Relaxed point defects in BiPb3Ir4O14 (R-3m)

Each is one defect in a periodic cell, named by the atoms that it adds and removes. Nearby atoms may have rearranged, and its site needn't be the most stable one. Unless it was free, the lattice is the bulk crystal's, which may come from another functional.

One O vacancy (Bi4Ir16O55Pb12), relaxed in r2SCAN:
87
Lattice="0 8.3965 5.9533 7.2716 -4.1982 5.9533 7.2716 4.1982 -5.9533" pbc="T T T"
Bi 3.68 2.125 -2.971
Bi 10.863 2.125 -2.971
Bi 7.272 8.345 -2.971
O 5.779 3.337 -2.542
O 8.764 3.337 -2.542
O 7.272 5.922 -2.542
O 7.272 1.683 -1.052
O 5.094 5.456 -1.052
O 9.449 5.456 -1.052
O 3.813 2.201 -0.711
O 10.73 2.201 -0.711
O 7.272 8.192 -0.711
Pb 3.656 0.021 -0.008
Pb 10.887 0.021 -0.008
Pb 1.847 3.155 -0.008
Pb 5.555 3.207 0.032
Pb 8.988 3.207 0.032
Pb 12.697 3.155 -0.008
Pb 7.272 6.181 0.032
Pb 5.462 9.418 -0.008
Pb 9.081 9.418 -0.008
O 5.798 0.844 1.027
O 8.745 0.844 1.027
O 1.483 0.856 1.006
O 13.061 0.856 1.006
O 3.63 4.599 1.027
O 10.913 4.599 1.027
O 5.104 7.152 1.027
O 9.439 7.152 1.027
O 7.272 10.883 1.006
O 3.637 0.372 2.506
O 10.906 0.372 2.506
O 2.141 2.964 2.506
O 12.402 2.964 2.506
O 5.775 9.259 2.506
O 8.768 9.259 2.506
O 5.129 2.961 2.554
O 9.414 2.961 2.554
O 7.272 6.672 2.554
Bi 7.272 4.198 2.868
Ir 5.454 1.038 2.977
Ir 9.089 1.038 2.977
Ir 1.824 1.053 2.951
Ir 12.719 1.053 2.951
Ir 3.626 4.204 2.977
Ir 10.917 4.204 2.977
Ir 5.444 7.353 2.977
Ir 9.099 7.353 2.977
Ir 7.272 10.488 2.951
O 5.786 -0.866 3.441
O 8.757 -0.866 3.441
O 7.272 1.732 3.418
O 2.143 5.444 3.441
O 5.136 5.431 3.418
O 9.407 5.431 3.418
O 12.4 5.444 3.441
O 3.629 8.017 3.441
O 10.915 8.017 3.441
O 7.272 -2.497 4.918
O 5.113 1.241 4.921
O 9.431 1.241 4.921
O 3.631 3.807 4.921
O 10.912 3.807 4.921
O 7.272 4.198 4.917
O 1.474 7.546 4.918
O 5.79 7.546 4.921
O 8.753 7.546 4.921
O 13.07 7.546 4.918
Ir 3.646 2.105 5.948
Pb 7.272 2.1 5.927
Ir 10.897 2.105 5.948
Pb 5.455 5.247 5.927
Pb 9.088 5.247 5.927
Ir 7.272 8.384 5.948
O 7.272 -0.012 6.731
O 3.625 6.304 6.731
O 10.918 6.304 6.731
O 5.116 2.954 6.976
O 9.427 2.954 6.976
O 7.272 6.687 6.976
O 7.272 2.493 8.462
O 5.795 5.051 8.462
O 8.748 5.051 8.462
Ir 5.463 3.154 8.927
Ir 9.08 3.154 8.927
Ir 7.272 6.287 8.927
Ir 7.272 4.198 11.887
